Relaxed structures: P6/mmm ScB2(10-11) on F-43m BN(110)

4 cells of ScB2(10-11) on 6 of BN(110), with [1-210] along [1-1-1]; the film is strained by −0.5% and −0.8% in the plane and +0.3% along its normal. The learned potential PET-MAD placed the film on the substrate, for up to three pairs of terminations. DFT then relaxed up to 6 Å on each side of the interface, with the rest of the substrate held and the rest of the film rigid, and the same atoms of each slab alone.

The interface (114 B, 66 N and 24 Sc atoms), relaxed in r2SCAN+rVV10:
204
Lattice="5.1061 3.6106 0 -5.1061 7.2211 0 0 0 40.32" pbc="T T F"
N -1.277 2.765 7.374
N 1.276 2.765 7.374
N 3.829 2.765 7.374
N -3.83 6.375 7.374
N -1.277 6.375 7.374
N 1.276 6.375 7.374
B 0 3.421 7.593
B 2.553 3.421 7.593
B -2.554 7.031 7.593
B -0.001 7.031 7.593
B 2.553 7.031 7.593
B -0.001 10.642 7.593
N 0 0.923 8.615
B 1.276 1.801 8.597
N -2.553 4.534 8.615
N 0 4.534 8.615
N 2.553 4.534 8.615
B -1.277 5.412 8.597
B 1.276 5.412 8.597
B 3.829 5.412 8.597
N -2.553 8.144 8.615
N 0 8.144 8.615
B -1.277 9.022 8.597
B 1.276 9.022 8.597
N -1.277 2.706 9.922
N 1.276 2.706 9.922
B 0 3.607 9.938
B 2.553 3.607 9.938
N -3.83 6.317 9.922
N -1.277 6.317 9.922
N 1.276 6.317 9.922
B -2.553 7.217 9.938
B 0 7.217 9.938
B 2.553 7.217 9.938
N -1.277 9.928 9.922
B 0 10.828 9.938
N 0 0.903 11.19
B -1.277 1.805 11.19
B 1.276 1.805 11.19
N -2.553 4.513 11.19
N 0 4.513 11.19
N 2.553 4.513 11.19
B -3.83 5.416 11.19
B -1.277 5.416 11.19
B 1.276 5.416 11.19
N -2.553 8.124 11.19
N 0 8.124 11.19
B -1.276 9.026 11.19
B 0 0 12.467
N -1.276 2.708 12.467
N 1.276 2.708 12.467
N 3.83 2.708 12.467
B -2.553 3.611 12.467
B 0 3.611 12.467
B 2.553 3.611 12.467
N -3.83 6.318 12.467
N -1.277 6.318 12.467
N 1.277 6.318 12.467
B -2.553 7.221 12.467
B 0 7.221 12.467
N 0 0.903 13.743
B -1.277 1.805 13.743
B 1.276 1.805 13.743
N -2.553 4.513 13.743
N 0 4.513 13.743
N 2.553 4.513 13.743
B -3.83 5.416 13.743
B -1.277 5.416 13.743
B 1.276 5.416 13.743
N -2.553 8.124 13.743
N 0 8.124 13.743
B -1.276 9.026 13.743
B 0 0 15.02
N -1.276 2.708 15.02
N 1.276 2.708 15.02
N 3.83 2.708 15.02
B -2.553 3.611 15.02
B 0 3.611 15.02
B 2.553 3.611 15.02
N -3.83 6.318 15.02
N -1.277 6.318 15.02
N 1.277 6.318 15.02
B -2.553 7.221 15.02
B 0 7.221 15.02
N 0 0.903 16.296
B -1.277 1.805 16.296
B 1.276 1.805 16.296
N -2.553 4.513 16.296
N 0 4.513 16.296
N 2.553 4.513 16.296
B -3.83 5.416 16.296
B -1.277 5.416 16.296
B 1.276 5.416 16.296
N -2.553 8.124 16.296
N 0 8.124 16.296
B -1.276 9.026 16.296
B -0.001 10.823 17.529
N -1.278 2.726 17.587
N 1.284 2.712 17.574
N 3.828 2.707 17.561
B 0.006 3.62 17.578
B 2.56 3.612 17.566
N -3.836 6.308 17.551
N -1.288 6.301 17.59
N 1.269 6.316 17.559
B -2.555 7.203 17.578
B -0.016 7.208 17.587
B 2.54 7.217 17.565
N -0.009 0.963 18.807
B -1.267 1.832 18.85
B 1.31 1.783 18.849
N -2.559 4.497 18.876
N 0.008 4.515 18.874
N 2.578 4.566 18.872
B -1.298 5.385 18.905
B 1.272 5.431 18.861
N -2.546 8.121 18.869
N -0.02 8.102 18.86
B -1.265 8.992 18.857
B 1.235 8.995 18.86
B -0.043 10.731 19.811
N 1.373 2.742 20.045
B 2.614 3.551 20.012
N -3.928 6.38 19.986
B 2.521 7.129 20.047
N 3.841 2.741 20.071
B 0.128 3.57 20.086
N 1.278 6.339 20.054
B -2.639 7.098 20.075
N -1.345 6.271 20.159
B -0.009 7.213 20.216
N -1.222 2.731 20.263
B -1.014 1.721 21.611
B 1.268 3.423 21.584
B -2.132 6.311 21.68
B 0.18 7.965 21.848
Sc -2.138 8.813 21.944
Sc -4.711 6.822 22.025
Sc -1.002 4.258 22.097
Sc 1.561 6.039 22.109
B 2.952 4.111 22.257
B -3.278 4.839 22.345
B 0.447 2.132 22.479
B -0.748 6.764 22.652
B 1.119 1.275 23.829
B 3.672 3.087 23.762
B -2.668 3.981 23.865
B -0.128 5.773 23.907
Sc -1.289 1.951 24.173
Sc 1.291 3.759 24.175
Sc -2.531 6.45 24.177
Sc 0.055 8.301 24.184
B -4.93 7.149 24.518
B -2.384 8.962 24.508
B -1.087 4.418 24.585
B 1.457 6.256 24.603
B -0.462 3.531 26.004
B 2.1 5.344 25.99
B -4.297 6.25 25.979
B -1.736 8.061 25.98
Sc 0.976 1.508 26.328
Sc 3.522 3.317 26.316
Sc -2.86 4.226 26.349
Sc -0.303 6.022 26.359
B -1.42 2.188 26.7
B 1.133 3.993 26.7
B -2.696 6.701 26.7
B -0.143 8.506 26.7
B -0.784 1.288 28.142
B 1.769 3.093 28.142
B -2.061 5.801 28.142
B 0.493 7.607 28.142
Sc -0.632 3.783 28.497
Sc 1.921 5.589 28.497
Sc -4.462 6.491 28.497
Sc -1.909 8.297 28.497
B 0.806 1.748 28.847
B 3.359 3.553 28.847
B -3.023 4.456 28.847
B -0.47 6.261 28.847
B -2.401 3.572 30.309
B 0.152 5.377 30.309
B -3.677 8.085 30.309
B -1.124 9.89 30.309
Sc -0.968 1.548 30.597
Sc 1.586 3.353 30.597
Sc -2.244 6.061 30.597
Sc 0.309 7.866 30.597
B -0.821 4.048 31.016
B 1.732 5.853 31.016
B -4.651 6.756 31.016
B -2.098 8.561 31.016
B -0.148 3.097 32.487
B 2.405 4.903 32.487
B -3.978 5.805 32.487
B -1.425 7.611 32.487
Sc 1.269 1.094 32.864
Sc 3.822 2.899 32.864
Sc -2.561 3.802 32.864
Sc -0.008 5.607 32.864
B -1.098 1.731 32.952
B 1.455 3.536 32.952
B -2.374 6.244 32.952
B 0.179 8.05 32.952

The strained slab of P6/mmm ScB2(10-11) alone (48 B and 24 Sc atoms), relaxed in r2SCAN+rVV10:
72
Lattice="5.1061 3.6106 0 -5.1061 7.2211 0 0 0 25.6" pbc="T T F"
B -1.166 1.84 7.278
B 1.387 3.646 7.279
Sc -0.981 4.287 7.346
Sc 1.572 6.093 7.346
B -2.442 6.354 7.278
Sc -4.811 6.995 7.346
B 0.111 8.159 7.278
Sc -2.258 8.8 7.346
B 0.437 2.281 7.761
B 2.99 4.087 7.761
B -3.392 4.989 7.761
B -0.839 6.795 7.761
B 1.114 1.325 9.204
B 3.667 3.13 9.204
B -2.716 4.033 9.204
B -0.163 5.838 9.204
Sc -1.301 2.032 9.608
Sc 1.252 3.837 9.608
Sc -2.578 6.545 9.608
Sc -0.025 8.35 9.608
B -1.139 4.51 9.915
B 1.414 6.316 9.915
B -4.968 7.218 9.915
B -2.415 9.023 9.915
B -0.506 3.616 11.365
B 2.047 5.421 11.365
B -4.336 6.323 11.365
B -1.783 8.129 11.365
Sc 0.926 1.591 11.703
Sc 3.479 3.396 11.703
Sc -2.904 4.299 11.703
Sc -0.351 6.104 11.703
B -1.469 2.27 12.081
B 1.084 4.075 12.081
B -2.746 6.783 12.081
B -0.193 8.588 12.081
B -0.833 1.37 13.523
B 1.72 3.175 13.523
B -2.11 5.883 13.523
B 0.443 7.689 13.523
Sc -0.681 3.865 13.878
Sc 1.872 5.671 13.878
Sc -4.511 6.573 13.878
Sc -1.958 8.379 13.878
B 0.757 1.83 14.229
B 3.31 3.635 14.229
B -3.073 4.538 14.229
B -0.52 6.343 14.229
B -2.45 3.654 15.69
B 0.103 5.459 15.69
B -3.727 8.167 15.69
B -1.174 9.972 15.69
Sc -1.017 1.63 15.978
Sc 1.536 3.435 15.978
Sc -2.293 6.143 15.978
Sc 0.26 7.948 15.978
B -0.871 4.13 16.398
B 1.683 5.935 16.398
B -4.7 6.838 16.398
B -2.147 8.643 16.398
B -0.197 3.18 17.868
B 2.355 4.985 17.868
B -4.027 5.888 17.868
B -1.474 7.693 17.868
Sc 1.219 1.176 18.245
Sc 3.772 2.981 18.245
Sc -2.61 3.884 18.245
Sc -0.057 5.689 18.245
B -1.147 1.813 18.333
B 1.406 3.619 18.333
B -2.424 6.326 18.333
B 0.129 8.132 18.333
